Relaxed structures from a DFT study of these cases:
- an O vacancy with added N near the interface of amorphous HfO2 on amorphous InGa3Zn2O8
- an O vacancy near the interface of amorphous HfO2 on amorphous InGa3Zn2O8

They can include metastable forms and reference structures, such as a clean host or a free molecule. Learned potentials proposed many of the starting structures, and made any amorphous part.

A periodic cell (Ga30Hf40In10NO159Zn20, charge +3, net moment 2 μB), relaxed in r2SCAN:
260
Lattice="11 0 0 0 11 0 0 0 25.96" pbc="T T T"
O 5.992 8.563 0.298
O 0.879 1.311 0.439
N 7.772 0.842 0.546
Ga 1.689 9.309 0.484
O 4.43 5.677 0.747
O 0.231 8.116 0.709
O 4.153 10.798 0.656
Zn 7.324 3.027 0.772
O 9.706 6.029 0.871
O 3.213 8.313 0.963
O 7.538 10.726 1.061
In 10.207 2.538 1.201
O 1.661 5.666 1.41
O 7.081 5.674 1.549
Zn 4.913 1.327 1.554
In 9.873 9.825 1.78
Zn 6.826 7.684 1.883
Ga 0.247 6.678 2.028
O 1.106 10.239 1.974
O 5.982 2.783 2.136
Zn 5.418 4.673 2.129
Ga 4.379 9.54 2.084
Ga 1.452 1.127 2.265
O 8.628 3.498 2.304
O 8.599 8.233 2.32
O 9.785 0.831 2.373
O 3.216 1.678 2.478
Ga 8.744 5.376 2.484
O 0.776 2.934 2.611
In 3.151 6.636 2.586
O 5.074 7.839 2.861
O 5.557 10.894 2.966
O 1.354 7.665 3.164
O 10.448 5.585 3.34
O 4.079 4.872 3.527
Zn 7.403 2.618 3.622
Zn 2.949 3.216 3.576
O 3.277 9.744 3.604
Ga 1.35 9.453 3.798
Ga 0.289 4.082 3.979
O 10.276 9.587 3.997
Zn 3.863 0.513 4.064
O 8.014 6.047 4.119
O 1.205 0.591 4.163
In 8.884 7.991 4.428
Ga 6.657 10.6 4.38
In 10.086 0.769 4.475
Ga 5.25 7.853 4.736
O 6.913 8.84 4.724
O 7.947 0.936 4.789
O 1.873 4.343 4.863
O 3.331 6.986 4.905
O 10.204 2.968 4.997
O 6.507 3.515 5.028
O 3.54 1.98 5.241
Ga 3.473 5.201 5.362
Ga 7.12 5.157 5.458
O 5.739 6.349 5.678
O 1.503 9.272 5.676
O 5.767 0.239 5.892
In 1.789 1.125 6.133
Zn 4.98 2.871 6.183
Ga 2.687 8.066 6.253
O 9.617 7.838 6.371
O 4.523 8.643 6.423
O 10.716 0.286 6.537
Ga 7.396 1.083 6.7
Zn 10.859 9.267 6.697
Ga 10.382 3.375 6.786
O 4.076 4.498 6.937
Ga 4.745 10.342 7.134
O 7.875 5.163 7.165
O 10.482 5.107 7.322
O 0.94 2.565 7.372
Zn 5.648 7.14 7.419
O 3.024 10.965 7.407
O 6.255 2.284 7.533
O 8.993 2.284 7.487
Ga 9.074 6.568 7.59
O 8.264 10.715 7.694
O 2.015 7.346 7.776
Ga 9.846 0.635 8.18
O 7.375 7.599 8.232
Zn 0.88 5.828 8.339
In 7.648 3.598 8.619
O 0.378 9.781 8.634
O 5.788 10.405 8.606
Ga 7.433 9.391 8.835
Ga 4.186 4.638 8.877
O 4.544 6.61 8.924
Ga 2.173 10.288 8.923
Zn 1.739 2.645 9.042
Zn 5.449 1.504 9.178
O 3.748 2.829 9.167
O 10.177 6.896 9.181
Ga 2.843 7.346 9.498
O 6.022 4.591 9.645
O 2.353 5.427 9.649
O 3.463 9.138 9.56
O 1.936 0.743 9.972
O 9.878 1.009 9.998
O 7.162 2.042 10.041
Ga 10.701 8.678 10.001
O 8.932 9.336 10.094
In 6.332 6.638 10.213
O 8.854 4.172 10.383
O 6.419 8.832 10.483
O 1.315 7.833 10.614
Ga 9.55 5.873 10.664
Ga 4.847 9.865 10.672
O 4.844 0.683 10.797
O 1.121 3.114 10.784
Ga 8.289 0.953 10.995
Zn 0.449 0.465 11.117
In 3.306 1.969 11.207
O 8.162 6.876 11.203
Zn 7.179 3.51 11.463
Ga 1.844 4.761 11.46
O 3.57 4.003 11.695
O 10.957 5.316 11.701
Ga 7.955 8.831 11.675
O 5.061 6.674 11.873
O 0.068 9.616 11.865
In 10.229 3.18 12.021
O 7.73 10.702 12.213
O 4.46 9.327 12.37
O 8.316 2.15 12.474
Ga 4.746 5.05 12.541
Ga 1.133 8.062 12.5
O 10.944 1.318 12.8
O 2.122 6.341 12.835
O 2.789 0.946 12.936
O 6.314 4.192 12.973
Zn 5.684 8.061 13.158
O 1.311 3.75 13.309
O 10.597 7.406 13.424
O 7.575 8.285 13.375
Zn 10.377 10.452 13.46
Zn 3.455 10.24 13.605
O 9.731 4.214 13.871
Hf 0.277 5.529 13.885
Hf 7.439 0.855 14.067
Hf 1.52 1.95 14.081
O 2.095 8.635 14.084
O 4.371 5.245 14.406
Zn 8.934 7.475 14.461
O 5.736 2.08 14.699
Hf 3.215 6.926 14.685
O 8.954 10.727 14.74
Hf 5.883 4.067 15.012
O 4.95 7.957 14.962
O 0.597 10.922 15.058
O 6.141 10.655 15.212
O 8.447 2.182 15.36
O 1.736 5.642 15.366
O 2.983 2.384 15.502
O 3.359 10.558 15.515
O 0.297 2.37 15.698
O 7.462 5.087 15.662
O 10.185 5.944 15.677
Hf 9.277 4.07 15.885
Hf 9.96 0.923 16.093
Hf 4.625 1.006 16.073
O 8.026 7.917 16.106
Hf 1.622 9.52 16.113
Hf 6.224 8.9 16.333
O 2.732 7.672 16.596
O 0.064 8.163 16.674
O 5.513 4.06 17.045
Hf 0.802 6.267 17.049
Hf 1.874 3.029 17.138
O 0.061 4.156 17.172
O 5.569 7.234 17.54
O 10.227 10.459 17.478
O 6.005 1.267 17.554
Hf 9.214 8.609 17.617
O 8.559 4.389 17.845
Hf 6.9 5.651 17.755
O 5.015 9.76 17.846
O 7.587 9.818 17.76
O 3.572 1.923 17.881
O 9.586 1.916 17.896
O 2.24 10.082 17.898
O 2.3 4.851 18.022
Hf 3.778 8.119 18.384
O 1.121 1.766 18.524
O 8.29 7.003 18.653
Hf 5.366 2.879 18.751
O 10.884 5.832 18.909
Hf 10.152 3.716 18.973
O 1.751 7.553 18.998
Hf 6.488 10.963 19.106
Hf 10.161 0.476 19.238
Hf 2.76 0.523 19.265
O 6.237 4.788 19.474
O 10.208 8.585 19.505
O 3.935 6.468 19.646
O 7.025 2.191 19.733
Hf 1.885 5.645 19.895
O 4.732 0.941 19.969
O 3.355 9.432 20.076
O 8.412 10.854 20.077
Hf 9.552 6.712 20.21
O 0.865 10.836 20.183
O 0.861 3.915 20.338
O 4.263 3.444 20.394
O 9.968 2.133 20.466
O 9.092 4.717 20.521
Hf 1.113 8.838 20.464
O 6.226 9.625 20.698
O 2.466 1.582 21.137
Hf 4.818 5.308 21.117
Hf 7.669 3.411 21.197
O 0.422 6.875 21.279
Hf 0.679 2.298 21.543
O 8.404 7.619 21.657
Hf 8.145 9.695 21.738
O 2.74 5.652 21.752
Hf 4.508 9.052 21.813
Hf 4.317 1.951 21.93
O 6.743 5.017 22.02
O 5.298 7.139 22.011
O 10.224 9.695 21.992
O 2.339 8.509 22.128
O 6.382 2.08 22.379
O 4.395 10.905 22.497
O 8.785 2.904 22.843
O 4.397 3.927 22.854
Hf 1.647 6.845 22.997
Hf 7.082 6.818 23
O 0.72 3.471 23.162
O 6.782 8.951 23.17
O 0.455 1.021 23.314
O 8.471 10.947 23.501
Hf 10.73 10.218 23.819
O 0.264 8.243 23.915
O 3.357 1.616 23.964
Hf 7.406 1.747 24.047
O 4.202 8.792 24.046
Hf 9.95 4.047 24.109
O 8.669 5.574 24.053
O 0.3 5.816 24.407
Hf 3.996 10.762 24.546
O 5.805 6.075 24.55
O 2.918 6.246 24.569
O 6.063 0.213 24.65
Hf 1.541 2.132 24.728
Hf 4.582 4.334 24.737
O 8.024 7.664 24.883
O 1.837 10.263 24.879
Hf 7.378 9.625 25.021
O 6.13 3.125 25.12
Hf 10.009 7.296 25.201
O 8.823 2.846 25.381
O 2.814 3.663 25.42
Hf 4.444 7.394 25.5
O 9.516 9.653 25.482
O 0.242 3.656 25.666
Ga 1.626 5.075 25.668
Zn 7.496 5.799 25.669

A periodic cell (Ga30Hf40In10NO159Zn20, charge +3, net moment 2 μB), relaxed in r2SCAN:
260
Lattice="11 0 0 0 11 0 0 0 25.96" pbc="T T T"
N 8.151 1.179 0.249
O 5.929 8.688 0.441
O 1.016 1.354 0.507
Ga 1.729 9.27 0.479
O 4.095 10.816 0.639
O 4.404 5.585 0.668
O 0.243 8.114 0.709
O 7.751 0.14 0.795
Zn 7.322 3.1 0.798
O 9.696 6.062 0.922
O 3.246 8.255 0.951
In 10.288 2.499 1.371
Zn 4.966 1.339 1.456
O 1.669 5.642 1.482
O 7.063 5.663 1.613
In 9.962 9.788 1.811
Zn 6.862 7.641 1.882
Ga 0.249 6.688 2.044
Ga 4.502 9.509 1.996
O 1.161 10.227 1.968
Zn 5.412 4.661 2.141
O 6.039 2.765 2.152
Ga 1.608 1.098 2.275
O 8.677 3.483 2.339
O 8.576 8.326 2.35
O 9.779 0.781 2.422
O 3.337 1.698 2.497
Ga 8.759 5.364 2.503
In 3.162 6.667 2.637
O 0.879 2.926 2.683
O 5.102 7.78 2.875
O 5.686 10.858 2.87
O 1.365 7.679 3.179
O 10.479 5.571 3.358
O 4.089 4.878 3.529
O 3.373 9.743 3.546
Zn 7.434 2.585 3.638
Zn 2.982 3.211 3.615
Ga 1.44 9.466 3.803
Zn 3.992 0.499 4.035
Ga 0.344 4.099 4.028
O 10.337 9.566 4.027
O 8.06 6.056 4.143
O 1.272 0.563 4.154
Ga 6.716 10.571 4.341
In 8.918 7.997 4.447
In 10.143 0.742 4.504
Ga 5.282 7.841 4.738
O 7.992 0.911 4.793
O 6.942 8.822 4.76
O 1.919 4.346 4.922
O 3.346 6.981 4.921
O 10.255 2.949 5.006
O 6.538 3.51 5.027
O 3.591 1.953 5.233
Ga 3.531 5.203 5.384
Ga 7.15 5.151 5.461
O 5.743 6.318 5.675
O 1.58 9.291 5.684
O 5.783 0.22 5.836
In 1.851 1.103 6.13
Zn 5.017 2.858 6.181
Ga 2.725 8.055 6.279
O 9.668 7.823 6.382
O 4.56 8.623 6.432
O 10.77 0.271 6.541
Ga 7.423 1.048 6.687
Zn 10.916 9.249 6.689
Ga 10.425 3.349 6.798
O 4.12 4.476 6.952
Ga 4.786 10.332 7.11
O 7.9 5.152 7.17
O 10.511 5.083 7.331
O 0.99 2.543 7.369
Zn 5.678 7.118 7.42
O 3.074 10.962 7.424
O 6.29 2.251 7.519
O 9.031 2.263 7.49
Ga 9.106 6.553 7.592
O 8.307 10.687 7.67
O 2.034 7.336 7.789
Ga 9.878 0.611 8.178
O 7.404 7.584 8.222
Zn 0.906 5.808 8.347
In 7.676 3.574 8.613
O 0.411 9.772 8.634
O 5.835 10.407 8.574
Ga 7.459 9.376 8.82
Ga 4.213 4.616 8.887
O 4.567 6.59 8.922
Ga 2.21 10.275 8.93
Zn 1.767 2.624 9.048
Zn 5.472 1.475 9.168
O 3.778 2.807 9.177
O 10.203 6.883 9.182
Ga 2.869 7.328 9.51
O 3.495 9.12 9.566
O 6.049 4.57 9.652
O 2.377 5.411 9.657
O 1.964 0.726 9.982
O 9.893 0.99 9.995
O 7.177 2.027 10.033
Ga 10.723 8.669 9.997
O 8.949 9.321 10.084
In 6.348 6.622 10.212
O 8.869 4.156 10.382
O 6.433 8.817 10.467
O 1.338 7.825 10.616
Ga 9.565 5.859 10.658
Ga 4.866 9.841 10.692
O 4.873 0.658 10.795
O 1.126 3.099 10.778
Ga 8.3 0.939 10.989
Zn 0.465 0.455 11.115
In 3.338 1.946 11.212
O 8.176 6.862 11.192
Zn 7.178 3.5 11.458
Ga 1.851 4.737 11.465
O 3.579 3.981 11.702
O 10.968 5.305 11.697
Ga 7.968 8.816 11.663
O 5.067 6.664 11.865
O 0.077 9.605 11.857
In 10.229 3.168 12.012
O 7.734 10.686 12.202
O 4.482 9.315 12.388
O 8.314 2.136 12.467
Ga 4.75 5.041 12.539
Ga 1.141 8.05 12.497
O 10.945 1.307 12.792
O 2.127 6.327 12.838
O 2.801 0.928 12.938
O 6.316 4.183 12.975
Zn 5.699 8.036 13.168
O 1.309 3.74 13.303
O 10.602 7.399 13.413
O 7.587 8.264 13.359
Zn 10.371 10.437 13.449
Zn 3.459 10.22 13.616
O 9.726 4.203 13.861
Hf 0.271 5.52 13.879
Hf 7.428 0.844 14.056
Hf 1.521 1.938 14.069
O 2.099 8.626 14.08
O 4.36 5.234 14.401
Zn 8.937 7.461 14.461
O 5.725 2.071 14.686
Hf 3.204 6.912 14.688
O 8.945 10.724 14.725
Hf 5.864 4.055 15.013
O 4.941 7.943 14.962
O 0.586 10.904 15.048
O 6.128 10.648 15.217
O 8.434 2.179 15.343
O 1.717 5.634 15.369
O 2.982 2.394 15.485
O 3.349 10.552 15.525
O 0.305 2.351 15.688
O 7.434 5.087 15.665
O 10.153 5.951 15.659
Hf 9.246 4.076 15.871
Hf 9.948 0.921 16.075
Hf 4.603 1.013 16.061
O 8.003 7.941 16.082
Hf 1.607 9.508 16.109
Hf 6.198 8.894 16.341
O 2.721 7.665 16.595
O 0.047 8.16 16.663
O 5.487 4.04 17.05
Hf 1.849 3.03 17.117
O 0.03 4.157 17.143
Hf 0.774 6.263 17.052
O 5.548 7.208 17.542
O 10.182 10.455 17.462
O 5.955 1.253 17.559
Hf 9.186 8.6 17.604
O 8.528 4.366 17.837
Hf 6.87 5.622 17.773
O 7.547 9.795 17.781
O 3.527 1.919 17.867
O 9.559 1.913 17.871
O 4.987 9.728 17.877
O 2.19 10.081 17.899
O 2.27 4.842 18.015
Hf 3.76 8.082 18.389
O 1.079 1.776 18.511
O 8.28 6.975 18.617
Hf 5.307 2.869 18.765
O 10.855 5.819 18.903
Hf 10.131 3.716 18.953
O 1.729 7.524 18.981
Hf 6.43 10.951 19.109
Hf 10.108 0.473 19.218
Hf 2.698 0.533 19.251
O 6.22 4.755 19.5
O 10.198 8.567 19.477
O 6.968 2.165 19.733
O 3.909 6.441 19.655
Hf 1.86 5.62 19.898
O 4.659 0.952 19.964
O 3.3 9.405 20.078
O 8.365 10.852 20.059
Hf 9.509 6.716 20.213
O 0.808 10.825 20.165
O 0.823 3.901 20.329
O 9.9 2.137 20.444
O 4.188 3.465 20.39
Hf 1.089 8.827 20.429
O 9.06 4.709 20.506
O 6.158 9.681 20.755
O 2.385 1.582 21.123
Hf 7.643 3.399 21.165
Hf 4.787 5.312 21.163
O 0.383 6.881 21.26
Hf 0.596 2.293 21.544
O 8.261 7.682 21.511
Hf 8.085 9.733 21.741
O 2.694 5.67 21.77
Hf 4.44 9.05 21.82
Hf 4.213 1.967 21.925
O 6.73 4.995 22.038
O 5.284 7.159 22.003
O 10.156 9.691 21.978
O 2.285 8.517 22.149
O 6.29 2.088 22.354
O 4.322 10.917 22.5
O 8.734 2.856 22.845
O 4.352 3.94 22.854
Hf 7.121 6.805 22.995
Hf 1.562 6.862 22.989
O 0.615 3.507 23.117
O 6.844 8.898 23.231
O 0.399 0.998 23.3
O 8.412 10.973 23.525
O 8.998 5.96 23.619
Hf 10.662 10.195 23.794
O 3.243 1.648 23.948
O 0.175 8.208 23.888
Hf 7.234 1.827 24.039
Hf 9.833 4.173 23.989
O 4.248 8.817 24.067
O 5.787 5.976 24.512
Hf 3.92 10.797 24.542
O 0.337 5.778 24.568
O 2.9 6.405 24.572
O 6.038 0.181 24.663
Hf 1.397 2.169 24.715
Hf 4.491 4.251 24.774
O 1.803 10.212 24.865
Hf 7.334 9.605 25.034
O 7.864 7.517 25.077
O 5.741 2.815 25.229
O 8.117 3.79 25.158
Hf 9.915 7.297 25.205
O 2.599 3.75 25.344
O 9.45 9.537 25.446
O 10.756 3.315 25.527
Hf 4.503 7.383 25.471
Ga 1.751 5.322 25.689
Zn 7.426 5.602 25.665

A periodic cell (Ga30Hf40In10NO159Zn20, charge +2, net moment 1 μB), relaxed in r2SCAN:
260
Lattice="11 0 0 0 11 0 0 0 25.96" pbc="T T T"
N 8.114 0.829 0.024
O 1.067 1.362 0.497
O 5.906 8.74 0.456
Ga 1.716 9.283 0.474
O 4.082 10.834 0.636
O 4.44 5.632 0.745
O 0.227 8.138 0.726
Zn 7.39 2.645 0.791
O 9.713 6.081 0.919
O 3.238 8.271 0.926
In 10.294 2.456 1.272
O 1.666 5.621 1.442
Zn 4.96 1.325 1.47
O 7.094 5.663 1.628
Zn 6.86 7.618 1.82
In 9.949 9.79 1.783
Ga 0.275 6.681 2.031
Ga 4.531 9.492 1.961
O 1.157 10.239 1.972
Zn 5.482 4.62 2.129
O 6.053 2.732 2.154
Ga 1.623 1.099 2.274
O 8.705 3.426 2.315
O 9.677 0.76 2.399
O 8.522 8.383 2.353
O 3.349 1.687 2.519
Ga 8.779 5.307 2.475
In 3.209 6.603 2.555
O 0.853 2.876 2.665
O 5.731 10.837 2.838
O 5.109 7.764 2.863
O 1.425 7.649 3.151
O 10.496 5.547 3.334
O 4.13 4.843 3.531
O 3.399 9.74 3.526
Zn 7.476 2.571 3.628
Zn 3.009 3.195 3.624
Ga 1.465 9.435 3.777
Zn 4.014 0.478 4.039
Ga 0.346 4.064 3.993
O 10.361 9.529 4.016
O 8.1 6.017 4.139
O 1.273 0.55 4.153
Ga 6.732 10.542 4.326
In 8.909 7.978 4.419
In 10.146 0.72 4.462
Ga 5.278 7.816 4.718
O 8.002 0.883 4.803
O 6.939 8.801 4.786
O 1.923 4.319 4.9
O 3.36 6.96 4.914
O 10.26 2.93 4.999
O 6.575 3.48 5.033
O 3.604 1.931 5.243
Ga 7.168 5.135 5.449
Ga 3.537 5.184 5.362
O 5.763 6.302 5.666
O 1.594 9.273 5.667
O 5.784 0.202 5.82
In 1.848 1.086 6.118
Zn 5.034 2.848 6.167
Ga 2.73 8.03 6.266
O 9.661 7.81 6.369
O 4.561 8.604 6.431
O 10.762 0.255 6.525
Zn 10.914 9.241 6.643
Ga 7.427 1.033 6.674
Ga 10.43 3.332 6.784
O 4.124 4.462 6.94
Ga 4.786 10.317 7.095
O 7.902 5.141 7.171
O 10.515 5.065 7.329
O 0.989 2.52 7.368
Zn 5.684 7.11 7.402
O 3.075 10.95 7.421
O 6.294 2.231 7.519
O 9.037 2.251 7.49
Ga 9.111 6.54 7.58
O 8.302 10.678 7.679
O 2.033 7.327 7.785
Ga 9.884 0.595 8.169
O 7.401 7.573 8.229
Zn 0.908 5.797 8.34
In 7.683 3.558 8.607
O 0.408 9.763 8.622
O 5.825 10.389 8.57
Ga 7.457 9.367 8.82
Ga 4.222 4.609 8.87
O 4.568 6.581 8.912
Ga 2.207 10.266 8.922
Zn 1.768 2.616 9.045
Zn 5.474 1.461 9.162
O 3.779 2.805 9.179
O 10.203 6.87 9.175
Ga 2.867 7.319 9.504
O 6.054 4.562 9.643
O 3.488 9.11 9.574
O 2.376 5.407 9.658
O 1.965 0.716 9.98
O 9.895 0.976 9.991
O 7.178 2.017 10.035
Ga 10.724 8.66 9.986
O 8.952 9.306 10.087
In 6.352 6.617 10.2
O 8.872 4.146 10.384
O 6.438 8.816 10.473
O 1.331 7.819 10.616
Ga 9.566 5.851 10.654
Ga 4.865 9.835 10.687
O 4.868 0.653 10.791
O 1.129 3.093 10.777
Ga 8.306 0.933 10.992
Zn 0.466 0.451 11.115
In 3.335 1.945 11.211
O 8.176 6.851 11.192
Zn 7.176 3.494 11.454
Ga 1.85 4.734 11.464
O 3.575 3.98 11.708
O 10.969 5.302 11.698
Ga 7.973 8.806 11.669
O 5.073 6.664 11.856
O 0.078 9.606 11.865
In 10.23 3.167 12.022
O 7.751 10.678 12.21
O 4.488 9.317 12.389
O 8.313 2.133 12.47
Ga 4.748 5.045 12.537
Ga 1.134 8.051 12.5
O 10.947 1.307 12.793
O 2.126 6.329 12.845
O 2.799 0.933 12.94
O 6.31 4.178 12.969
Zn 5.7 8.032 13.171
O 1.305 3.736 13.307
O 10.598 7.396 13.416
O 7.591 8.252 13.365
Zn 10.367 10.443 13.454
Zn 3.465 10.223 13.616
O 9.726 4.208 13.865
Hf 0.272 5.521 13.885
Hf 7.429 0.846 14.068
Hf 1.522 1.937 14.083
O 2.096 8.629 14.082
O 4.362 5.244 14.398
Zn 8.931 7.446 14.483
O 5.726 2.075 14.696
Hf 3.199 6.917 14.698
O 8.948 10.729 14.739
Hf 5.866 4.062 15.015
O 4.934 7.949 14.962
O 0.586 10.92 15.054
O 6.129 10.651 15.219
O 8.433 2.183 15.352
O 1.714 5.636 15.38
O 2.978 2.4 15.495
O 3.348 10.561 15.518
O 0.298 2.367 15.696
O 7.439 5.094 15.65
O 10.152 5.958 15.662
Hf 9.247 4.081 15.882
Hf 9.949 0.93 16.092
Hf 4.604 1.019 16.076
O 7.991 7.93 16.104
Hf 1.605 9.518 16.114
Hf 6.189 8.899 16.355
O 2.708 7.674 16.605
O 0.038 8.172 16.672
O 5.488 4.055 17.041
Hf 1.852 3.054 17.133
Hf 0.772 6.275 17.068
O 0.028 4.172 17.156
O 5.53 7.23 17.55
O 10.176 10.467 17.479
O 5.967 1.269 17.563
Hf 9.179 8.609 17.624
O 8.524 4.385 17.833
Hf 6.869 5.654 17.774
O 7.538 9.801 17.781
O 3.537 1.937 17.874
O 9.557 1.927 17.885
O 4.976 9.754 17.87
O 2.199 10.11 17.884
O 2.262 4.872 18.035
Hf 3.735 8.115 18.41
O 1.087 1.802 18.515
O 8.269 6.99 18.639
Hf 5.322 2.895 18.769
O 10.843 5.838 18.91
Hf 10.124 3.73 18.969
O 1.706 7.564 19.007
Hf 6.425 10.963 19.117
Hf 10.097 0.486 19.239
Hf 2.704 0.546 19.261
O 6.19 4.808 19.48
O 10.17 8.58 19.498
O 6.979 2.209 19.739
O 3.893 6.489 19.682
Hf 1.842 5.662 19.931
O 4.676 0.96 19.964
O 3.288 9.44 20.081
O 8.351 10.867 20.056
Hf 9.504 6.716 20.239
O 0.81 10.848 20.159
O 0.816 3.928 20.342
O 4.211 3.471 20.395
O 9.909 2.148 20.464
O 9.046 4.714 20.505
Hf 1.052 8.855 20.485
O 6.154 9.658 20.738
O 2.403 1.603 21.12
Hf 7.644 3.404 21.216
Hf 4.786 5.326 21.172
O 0.378 6.886 21.286
Hf 0.614 2.31 21.555
O 8.27 7.652 21.554
Hf 8.083 9.703 21.727
O 2.686 5.687 21.789
Hf 4.431 9.042 21.823
Hf 4.25 1.962 21.93
O 6.718 4.999 22.044
O 5.28 7.156 22.041
O 10.179 9.7 21.958
O 2.285 8.533 22.155
O 6.316 2.067 22.359
O 4.322 10.906 22.488
O 4.35 3.933 22.847
O 8.743 2.892 22.886
Hf 1.575 6.883 23.047
Hf 7.109 6.822 23.059
O 0.622 3.488 23.157
O 0.421 0.997 23.279
O 6.851 8.91 23.253
O 8.413 10.927 23.421
O 8.956 5.906 23.662
Hf 10.567 10.26 23.813
O 3.268 1.635 23.927
O 0.148 8.27 23.9
Hf 7.295 1.791 24.061
Hf 9.854 4.176 24.079
O 4.226 8.801 24.056
O 0.322 5.842 24.505
O 5.796 5.956 24.548
Hf 3.908 10.772 24.538
O 5.99 0.188 24.647
O 2.905 6.328 24.583
Hf 1.458 2.133 24.703
Hf 4.512 4.264 24.759
O 1.803 10.246 24.877
O 7.828 7.5 25.092
Hf 7.318 9.678 25.072
O 5.828 2.873 25.169
Hf 9.881 7.329 25.209
O 8.278 3.713 25.326
O 2.687 3.692 25.371
Hf 4.45 7.35 25.461
O 9.399 9.477 25.474
O 9.376 1.143 25.597
O 0.063 3.596 25.646
Ga 1.535 5.07 25.704
Zn 7.447 5.485 25.693
